Relaxed structures: Pm-3m HoMg(110) on R-3c IrF3(01-12)

4 cells of HoMg(110) on 3 of IrF3(01-12), with [1-10] along [01-1-1]; the film is strained by +0.4% and −2.6% in the plane and +1.1% along its normal. The learned potential PET-MAD placed the film on the substrate, for up to three pairs of terminations. DFT then relaxed up to 6 Å on each side of the interface, with the rest of the substrate held and the rest of the film rigid, and the same atoms of each slab alone.

The interface (108 F, 20 Ho, 36 Ir and 20 Mg atoms), relaxed in r2SCAN+rVV10:
184
Lattice="0 5.3411 0 -14.6645 0 0 0 0 48" pbc="T T F"
F -10.703 2.572 7.325
F -5.815 2.572 7.325
F -0.927 2.572 7.325
F -13.959 0.537 8.315
F -9.07 0.537 8.315
F -4.182 0.537 8.315
F -13.139 3.2 8.337
F -8.251 3.2 8.337
F -3.363 3.2 8.337
Ir -9.87 2.254 9.014
Ir -4.982 2.254 9.014
Ir -0.093 2.254 9.014
Ir -12.329 4.909 9.011
Ir -7.441 4.909 9.011
Ir -2.553 4.909 9.011
F -11.514 1.306 9.643
F -6.625 1.306 9.643
F -1.737 1.306 9.643
F -10.649 3.982 9.646
F -5.761 3.982 9.646
F -0.873 3.982 9.646
F -13.839 1.972 10.828
F -8.951 1.972 10.828
F -4.062 1.972 10.828
F -13.093 4.66 10.827
F -8.204 4.66 10.827
F -3.316 4.66 10.827
F -10.567 0.012 11.986
F -5.679 0.012 11.986
F -0.79 0.012 11.986
F -11.424 2.683 11.991
F -6.536 2.683 11.991
F -1.647 2.683 11.991
Ir -9.776 1.739 12.634
Ir -4.888 1.739 12.634
Ir 0 1.739 12.634
Ir -12.215 4.412 12.629
Ir -7.327 4.412 12.629
Ir -2.439 4.412 12.629
F -13.01 0.795 13.276
F -8.122 0.795 13.276
F -3.234 0.795 13.276
F -13.875 3.466 13.276
F -8.987 3.466 13.276
F -4.099 3.466 13.276
F -10.642 1.518 14.437
F -5.753 1.518 14.437
F -0.865 1.518 14.437
F -11.355 4.189 14.437
F -6.467 4.189 14.437
F -1.579 4.189 14.437
F -13.01 2.24 15.598
F -8.122 2.24 15.598
F -3.234 2.24 15.598
F -13.875 4.911 15.598
F -8.987 4.911 15.598
F -4.099 4.911 15.598
Ir -9.776 1.301 16.234
Ir -4.888 1.301 16.234
Ir 0 1.301 16.234
Ir -12.22 3.972 16.234
Ir -7.332 3.972 16.234
Ir -2.444 3.972 16.234
F -11.431 0.362 16.87
F -6.543 0.362 16.87
F -1.655 0.362 16.87
F -10.566 3.032 16.87
F -5.678 3.032 16.87
F -0.789 3.032 16.87
F -13.799 1.084 18.031
F -8.911 1.084 18.031
F -4.023 1.084 18.031
F -13.085 3.755 18.031
F -8.197 3.755 18.031
F -3.309 3.755 18.031
F -11.431 1.807 19.192
F -6.543 1.807 19.192
F -1.655 1.807 19.192
F -10.566 4.477 19.192
F -5.678 4.477 19.192
F -0.789 4.477 19.192
Ir -9.776 0.867 19.828
Ir -4.888 0.867 19.828
Ir 0 0.867 19.828
Ir -12.22 3.538 19.828
Ir -7.332 3.538 19.828
Ir -2.444 3.538 19.828
F -13.875 2.599 20.464
F -8.987 2.599 20.464
F -4.099 2.599 20.464
F -13.01 5.269 20.464
F -8.122 5.269 20.464
F -3.234 5.269 20.464
F -10.642 0.651 21.625
F -5.753 0.651 21.625
F -0.865 0.651 21.625
F -11.355 3.321 21.625
F -6.467 3.321 21.625
F -1.579 3.321 21.625
F -13.01 1.373 22.786
F -8.122 1.373 22.786
F -3.234 1.373 22.786
F -13.875 4.044 22.786
F -8.987 4.044 22.786
F -4.099 4.044 22.786
Ir -9.768 0.428 23.431
Ir -4.881 0.429 23.44
Ir -0.002 0.422 23.444
Ir -12.223 3.092 23.438
Ir -7.333 3.1 23.441
Ir -2.454 3.098 23.433
F -10.589 2.135 24.107
F -5.71 2.133 24.12
F -0.833 2.128 24.11
F -11.396 4.802 24.108
F -6.501 4.801 24.126
F -1.634 4.805 24.109
F -8.946 0.234 25.213
F -4.098 0.227 25.233
F -13.011 2.835 25.237
F -8.101 2.893 25.249
F -3.267 2.889 25.208
F -13.923 0.185 25.264
F -11.532 0.601 26.516
F -10.561 3.322 26.511
F -0.712 3.149 26.553
F -1.69 0.456 26.668
F -6.625 0.664 26.691
F -5.653 3.271 26.682
Ir -2.368 2.245 27.223
Ir -9.904 5.079 27.207
Ir -12.125 2.34 27.256
Ir -7.334 2.406 27.324
Ir -0.051 4.886 27.306
Ir -4.983 5.052 27.311
F -9.171 1.599 27.697
F -3.193 4.098 27.687
F -12.83 4.197 27.674
F -13.925 1.408 27.915
F -4.2 1.518 27.858
F -8.092 4.293 27.872
Ho -9.561 3.275 29.287
Mg -11.345 0.708 29.41
Ho -5.868 3.599 29.389
Ho -1.901 3.646 29.43
Mg -0.281 0.741 29.611
Mg -7.328 0.959 29.719
Ho -13.008 3.454 29.714
Mg -3.903 0.876 29.76
F -3.926 2.865 30.02
F -9.379 1.08 30.064
F -0.218 2.545 30.358
Mg -7.582 3.293 32.226
Ho -9.416 0.604 32.268
Mg -11.189 3.287 32.337
Mg -3.918 3.299 32.328
Ho -12.97 0.594 32.399
Ho -5.796 0.599 32.5
Ho -2.081 0.569 32.539
Mg -0.24 3.354 32.475
Mg -11.234 0.595 35.056
Mg -7.568 0.595 35.056
Mg -3.902 0.595 35.056
Mg -0.236 0.595 35.056
Ho -13.067 3.266 35.056
Ho -9.401 3.266 35.056
Ho -5.735 3.266 35.056
Ho -2.069 3.266 35.056
Mg -11.234 3.268 37.717
Mg -7.568 3.268 37.717
Mg -3.902 3.268 37.717
Mg -0.236 3.268 37.717
Ho -13.073 0.595 37.821
Ho -9.407 0.595 37.821
Ho -5.741 0.595 37.821
Ho -2.075 0.595 37.821
Ho -13.067 3.256 40.36
Ho -9.401 3.256 40.36
Ho -5.735 3.256 40.36
Ho -2.069 3.256 40.36
Mg -11.236 0.586 40.547
Mg -7.57 0.586 40.547
Mg -3.903 0.586 40.547
Mg -0.237 0.586 40.547

The strained slab of Pm-3m HoMg(110) alone (20 Ho and 20 Mg atoms), relaxed in r2SCAN+rVV10:
40
Lattice="0 5.3411 0 -14.6645 0 0 0 0 24" pbc="T T F"
Mg -11.231 0.606 6.461
Mg -7.565 0.606 6.461
Mg -3.899 0.606 6.461
Mg -0.233 0.606 6.461
Ho -13.064 3.277 6.846
Ho -9.398 3.277 6.846
Ho -5.732 3.277 6.846
Ho -2.065 3.277 6.846
Ho -13.064 0.608 9.213
Ho -9.398 0.608 9.213
Ho -5.732 0.608 9.213
Ho -2.066 0.608 9.213
Mg -11.231 3.279 9.419
Mg -7.565 3.279 9.419
Mg -3.899 3.279 9.42
Mg -0.232 3.279 9.419
Mg -11.231 0.609 12.003
Mg -7.565 0.609 12.003
Mg -3.898 0.609 12.003
Mg -0.232 0.609 12.003
Ho -13.064 3.28 12.003
Ho -9.398 3.28 12.003
Ho -5.732 3.28 12.003
Ho -2.065 3.28 12.003
Mg -11.231 3.282 14.664
Mg -7.565 3.282 14.664
Mg -3.899 3.282 14.664
Mg -0.233 3.282 14.664
Ho -13.07 0.609 14.768
Ho -9.404 0.609 14.768
Ho -5.738 0.609 14.768
Ho -2.071 0.609 14.768
Ho -13.064 3.27 17.308
Ho -9.398 3.27 17.308
Ho -5.732 3.27 17.308
Ho -2.065 3.27 17.308
Mg -11.232 0.6 17.494
Mg -7.566 0.6 17.494
Mg -3.9 0.6 17.494
Mg -0.234 0.6 17.494
